Relaxed structures from a DFT study of these cases:
- an inhibitor layer of trimethoxy(propyl)silane (bound by Si(nPr)(OMe)3 + H* → SiC5H13O2* + CH4O) on TiN(111), with a full layer of O in the places of the next N, and H on one O in three
- a full inhibitor layer of trimethoxy(propyl)silane (bound by Si(nPr)(OMe)3 + H* → SiC5H13O2* + CH4O) on TiN(111), with a full layer of O in the places of the next N, and H on one O in three

They can include metastable forms and reference structures, such as a clean host or a free molecule. Learned potentials proposed many of the starting structures, and made any amorphous part.

A slab (H7N63O42Ti84), relaxed in r2SCAN+rVV10 with the first 84 atoms held:
196
Lattice="13.6884 0 0 -6.8442 11.8545 0 0 0 30" pbc="T T F"
O 4.563 0 6
O 1.629 0.565 6
O 12.385 1.129 6
O 9.452 1.694 6
O 6.518 2.258 6
O 3.585 2.823 6
O 0.652 3.387 6
O -2.281 3.952 6
O 8.474 4.516 6
O 5.541 5.081 6
O 2.607 5.645 6
O -0.326 6.21 6
O -3.259 6.774 6
O 7.496 7.339 6
O 4.563 7.903 6
O 1.63 8.467 6
O -1.304 9.032 6
O -4.237 9.597 6
O 6.518 10.161 6
O 3.585 10.726 6
O 0.652 11.29 6
Ti 9.126 0 6.95
Ti 6.192 0.565 6.95
Ti 3.259 1.129 6.95
Ti 0.326 1.694 6.95
Ti 11.081 2.258 6.95
Ti 8.148 2.823 6.95
Ti 5.215 3.387 6.95
Ti 2.281 3.952 6.95
Ti -0.652 4.516 6.95
Ti 10.103 5.081 6.95
Ti 7.17 5.645 6.95
Ti 4.237 6.21 6.95
Ti 1.304 6.774 6.95
Ti -1.63 7.339 6.95
Ti -4.563 7.903 6.95
Ti 6.192 8.467 6.95
Ti 3.259 9.032 6.95
Ti 0.326 9.597 6.95
Ti -2.607 10.161 6.95
Ti -5.541 10.726 6.95
Ti 5.215 11.29 6.95
N 0 0 8.169
N 10.755 0.565 8.169
N 7.822 1.129 8.169
N 4.889 1.694 8.169
N 1.956 2.258 8.169
N -0.978 2.823 8.169
N 9.777 3.387 8.169
N 6.844 3.952 8.169
N 3.911 4.516 8.169
N 0.978 5.081 8.169
N -1.956 5.645 8.169
N 8.8 6.21 8.169
N 5.866 6.774 8.169
N 2.933 7.339 8.169
N 0 7.903 8.169
N -2.933 8.467 8.169
N 7.822 9.032 8.169
N 4.889 9.597 8.169
N 1.956 10.161 8.169
N -0.978 10.726 8.169
N -3.911 11.29 8.169
Ti 4.563 0 9.389
Ti 1.629 0.565 9.389
Ti 12.385 1.129 9.389
Ti 9.452 1.694 9.389
Ti 6.518 2.258 9.389
Ti 3.585 2.823 9.389
Ti 0.652 3.387 9.389
Ti -2.281 3.952 9.389
Ti 8.474 4.516 9.389
Ti 5.541 5.081 9.389
Ti 2.607 5.645 9.389
Ti -0.326 6.21 9.389
Ti -3.259 6.774 9.389
Ti 7.496 7.339 9.389
Ti 4.563 7.903 9.389
Ti 1.63 8.467 9.389
Ti -1.304 9.032 9.389
Ti -4.237 9.597 9.389
Ti 6.518 10.161 9.389
Ti 3.585 10.726 9.389
Ti 0.652 11.29 9.389
N 9.124 0.001 10.612
N 6.2 0.565 10.613
N 3.261 1.123 10.611
N 0.325 1.695 10.613
N 11.088 2.258 10.613
N 8.149 2.818 10.611
N 5.213 3.389 10.612
N 2.288 3.951 10.612
N -0.65 4.511 10.613
N 10.102 5.082 10.612
N 7.178 5.644 10.613
N 4.239 6.205 10.612
N 1.303 6.776 10.611
N -1.623 7.339 10.613
N -4.561 7.899 10.611
N 6.191 8.469 10.612
N 3.266 9.032 10.613
N 0.328 9.592 10.611
N -2.608 10.163 10.611
N -5.533 10.725 10.613
N 5.216 11.286 10.611
Ti 10.76 0.562 11.833
Ti 4.893 1.689 11.832
Ti 1.96 2.256 11.833
Ti -0.972 2.821 11.85
Ti 9.783 3.383 11.835
Ti 6.848 3.949 11.834
Ti 0.983 5.077 11.834
Ti -1.951 5.644 11.834
Ti 5.872 6.77 11.834
Ti 2.938 7.337 11.834
Ti -2.928 8.466 11.832
Ti 7.826 9.03 11.833
Ti 1.961 10.158 11.833
Ti -0.973 10.724 11.833
Ti -6.838 11.851 11.833
Ti 7.827 1.128 11.851
Ti 3.916 4.515 11.851
Ti 8.806 6.21 11.851
Ti 0.006 7.901 11.851
Ti 4.894 9.596 11.851
Ti -3.905 11.288 11.853
N 1.642 0.554 13.067
N 12.392 1.137 13.067
N 9.446 1.689 13.067
N 6.529 2.247 13.068
N 3.592 2.832 13.068
N 0.645 3.381 13.065
N -2.27 3.941 13.066
N 8.48 4.526 13.067
N 5.533 5.074 13.067
N 2.62 5.635 13.068
N -0.32 6.218 13.068
N -3.266 6.771 13.067
N 7.509 7.328 13.068
N 4.569 7.913 13.068
N 1.622 8.462 13.067
N -1.29 9.021 13.067
N -4.231 9.605 13.068
N 6.511 10.156 13.067
N 3.598 10.715 13.068
N 0.657 11.299 13.068
N -2.288 11.849 13.068
Ti 0.392 1.639 14.247
Ti 8.168 2.901 14.249
Ti 5.28 3.332 14.248
Ti -0.634 4.592 14.249
Ti 10.169 5.026 14.247
Ti 1.368 6.719 14.247
Ti 6.258 8.413 14.248
Ti -2.541 10.106 14.247
Ti 5.233 11.366 14.25
Ti 2.347 11.803 14.247
Ti 6.117 0.536 14.252
Ti 3.278 1.206 14.25
Ti 11.008 2.229 14.251
Ti 2.206 3.923 14.252
Ti 7.095 5.615 14.251
Ti 4.255 6.287 14.25
Ti -1.704 7.31 14.251
Ti -4.543 7.98 14.25
Ti 3.183 9.004 14.252
Ti 0.345 9.674 14.25
Ti -5.616 10.697 14.251
O 10.763 0.561 15.268
O 4.895 1.69 15.269
O 1.962 2.254 15.268
O 9.785 3.384 15.268
O 6.851 3.947 15.269
O 0.984 5.077 15.268
O -1.949 5.641 15.268
O 5.874 6.771 15.268
O 2.94 7.335 15.269
O -2.926 8.465 15.268
O 7.828 9.028 15.269
O 1.962 10.159 15.269
O -0.971 10.721 15.269
O -6.837 11.852 15.268
O 7.826 1.124 15.381
O -0.973 2.818 15.381
O 3.916 4.512 15.382
O 8.805 6.207 15.381
O 0.006 7.899 15.381
O 4.894 9.593 15.381
O -3.905 11.286 15.38
H 7.826 1.116 16.344
H -0.97 2.815 16.343
H 3.917 4.509 16.344
H 8.806 6.208 16.344
H 0.008 7.898 16.343
H 4.896 9.59 16.344
H -3.903 11.282 16.343

A slab (C10H31N63O46Si2Ti84), relaxed in r2SCAN+rVV10 with the first 84 atoms held:
236
Lattice="13.6884 0 0 -6.8442 11.8545 0 0 0 30" pbc="T T F"
O 4.563 0 6
O 1.629 0.565 6
O 12.385 1.129 6
O 9.452 1.694 6
O 6.518 2.258 6
O 3.585 2.823 6
O 0.652 3.387 6
O -2.281 3.952 6
O 8.474 4.516 6
O 5.541 5.081 6
O 2.607 5.645 6
O -0.326 6.21 6
O -3.259 6.774 6
O 7.496 7.339 6
O 4.563 7.903 6
O 1.63 8.467 6
O -1.304 9.032 6
O -4.237 9.597 6
O 6.518 10.161 6
O 3.585 10.726 6
O 0.652 11.29 6
Ti 9.126 0 6.95
Ti 6.192 0.565 6.95
Ti 3.259 1.129 6.95
Ti 0.326 1.694 6.95
Ti 11.081 2.258 6.95
Ti 8.148 2.823 6.95
Ti 5.215 3.387 6.95
Ti 2.281 3.952 6.95
Ti -0.652 4.516 6.95
Ti 10.103 5.081 6.95
Ti 7.17 5.645 6.95
Ti 4.237 6.21 6.95
Ti 1.304 6.774 6.95
Ti -1.63 7.339 6.95
Ti -4.563 7.903 6.95
Ti 6.192 8.467 6.95
Ti 3.259 9.032 6.95
Ti 0.326 9.597 6.95
Ti -2.607 10.161 6.95
Ti -5.541 10.726 6.95
Ti 5.215 11.29 6.95
N 0 0 8.169
N 10.755 0.565 8.169
N 7.822 1.129 8.169
N 4.889 1.694 8.169
N 1.956 2.258 8.169
N -0.978 2.823 8.169
N 9.777 3.387 8.169
N 6.844 3.952 8.169
N 3.911 4.516 8.169
N 0.978 5.081 8.169
N -1.956 5.645 8.169
N 8.8 6.21 8.169
N 5.866 6.774 8.169
N 2.933 7.339 8.169
N 0 7.903 8.169
N -2.933 8.467 8.169
N 7.822 9.032 8.169
N 4.889 9.597 8.169
N 1.956 10.161 8.169
N -0.978 10.726 8.169
N -3.911 11.29 8.169
Ti 4.563 0 9.389
Ti 1.629 0.565 9.389
Ti 12.385 1.129 9.389
Ti 9.452 1.694 9.389
Ti 6.518 2.258 9.389
Ti 3.585 2.823 9.389
Ti 0.652 3.387 9.389
Ti -2.281 3.952 9.389
Ti 8.474 4.516 9.389
Ti 5.541 5.081 9.389
Ti 2.607 5.645 9.389
Ti -0.326 6.21 9.389
Ti -3.259 6.774 9.389
Ti 7.496 7.339 9.389
Ti 4.563 7.903 9.389
Ti 1.63 8.467 9.389
Ti -1.304 9.032 9.389
Ti -4.237 9.597 9.389
Ti 6.518 10.161 9.389
Ti 3.585 10.726 9.389
Ti 0.652 11.29 9.389
N 6.199 0.563 10.611
N 3.266 1.125 10.617
N 0.323 1.697 10.611
N 11.081 2.254 10.612
N 8.147 2.82 10.616
N 5.217 3.389 10.612
N 2.285 3.948 10.611
N -0.648 4.512 10.608
N 10.107 5.081 10.616
N 7.174 5.65 10.614
N 4.238 6.207 10.61
N 1.303 6.777 10.614
N -1.623 7.339 10.613
N 9.126 7.898 10.612
N 6.193 8.47 10.611
N 3.268 9.03 10.614
N 0.327 9.598 10.61
N -2.607 10.156 10.613
N -5.537 10.728 10.617
N 5.217 11.289 10.615
N 2.28 11.849 10.61
Ti 10.742 0.566 11.845
Ti 7.84 1.123 11.839
Ti 4.908 1.688 11.834
Ti 1.957 2.242 11.816
Ti -0.992 2.825 11.847
Ti 9.779 3.386 11.826
Ti 6.858 3.957 11.838
Ti 0.988 5.084 11.824
Ti -1.942 5.644 11.839
Ti 5.862 6.784 11.84
Ti 2.939 7.34 11.826
Ti 0.011 7.91 11.845
Ti -2.931 8.46 11.842
Ti 7.829 9.028 11.839
Ti 1.959 10.147 11.841
Ti -0.978 10.729 11.843
Ti -3.896 11.285 11.843
Ti -6.837 11.853 11.839
Ti 3.908 4.517 11.855
Ti 8.803 6.198 11.858
Ti 4.898 9.593 11.85
N 1.63 0.567 13.073
N 12.403 1.131 13.056
N 9.457 1.699 13.074
N 6.512 2.255 13.064
N 3.59 2.831 13.059
N 0.663 3.386 13.065
N -2.271 3.944 13.06
N 8.481 4.521 13.068
N 5.542 5.064 13.055
N 2.616 5.641 13.058
N -0.331 6.198 13.062
N -3.267 6.775 13.063
N 7.512 7.328 13.071
N 4.562 7.899 13.074
N 1.621 8.459 13.061
N -1.289 9.016 13.07
N -4.233 9.61 13.071
N 6.505 10.153 13.071
N 3.601 10.723 13.057
N 0.656 11.306 13.068
N -2.292 11.853 13.07
Ti 3.271 1.205 14.237
Ti 11.119 2.211 14.244
Ti 8.113 2.854 14.184
Ti 10.167 5.083 14.194
Ti 4.287 6.178 14.24
Ti 1.298 6.712 14.185
Ti 3.217 9.055 14.19
Ti -2.548 10.111 14.245
Ti -5.614 10.707 14.245
Ti 2.329 11.801 14.249
Ti 6.116 0.534 14.268
Ti 0.339 1.698 14.314
Ti 5.22 3.394 14.33
Ti 2.273 3.952 14.3
Ti -0.646 4.514 14.309
Ti 7.103 5.627 14.252
Ti -1.702 7.309 14.272
Ti -4.553 7.986 14.269
Ti 6.252 8.414 14.251
Ti 0.344 9.665 14.251
Ti 5.231 11.366 14.269
O -0.97 2.825 15.246
O 3.912 4.51 15.25
O 0.011 0.011 15.269
O 10.748 0.559 15.278
O 4.9 1.699 15.267
O 1.961 2.261 15.265
O 6.859 3.94 15.27
O 0.981 5.08 15.264
O -1.944 5.632 15.276
O 5.863 6.774 15.282
O 0 7.899 15.348
O -2.928 8.462 15.27
O 7.823 9.035 15.268
O 1.966 10.144 15.269
O -0.971 10.72 15.268
O 7.826 1.123 15.354
O 8.815 6.212 15.358
O 4.901 9.591 15.358
O -3.906 11.291 15.383
O 9.768 3.386 15.505
O 2.922 7.343 15.502
H 8.004 1.298 16.303
H 8.894 6.008 16.311
H 0.23 7.817 16.299
H 4.748 9.424 16.309
H -3.913 11.294 16.345
H 11.93 1.496 17.238
Si 9.713 3.449 17.157
Si 2.931 7.426 17.154
H -1.676 4.122 17.342
H 2.261 4.571 17.284
H 4.619 5.725 17.326
H 3.483 10.865 17.515
O 8.81 2.13 17.592
H 0.362 2.739 17.605
H 4.343 3.259 17.606
O 8.902 4.802 17.637
H 7.049 5.71 17.563
O 1.339 7.554 17.583
O 3.699 8.811 17.619
H 6.99 3.971 17.85
C 11.378 3.472 17.956
C 3.765 5.987 17.961
H 2.008 9.996 17.953
C 12.056 2.104 18.136
C 7.539 4.884 18.08
C 3.09 10.022 18.088
C 2.88 4.746 18.167
C -0.144 2.237 18.433
C 3.699 3.495 18.456
H 0.322 1.257 18.561
H 3.05 2.634 18.629
H 11.562 1.559 18.949
H 11.283 3.979 18.924
H 4.191 6.319 18.916
C 0.869 7.412 18.922
C 8.558 1.801 18.956
H 2.185 4.927 18.993
H 0.27 6.504 18.996
H 7.487 1.637 19.088
H 3.339 10.146 19.144
H 9.1 0.89 19.215
H 7.532 5.074 19.155
H 0.253 8.277 19.173
H 0.032 2.821 19.343
H 4.328 3.633 19.342
H 8.875 2.602 19.629
H 1.698 7.351 19.634
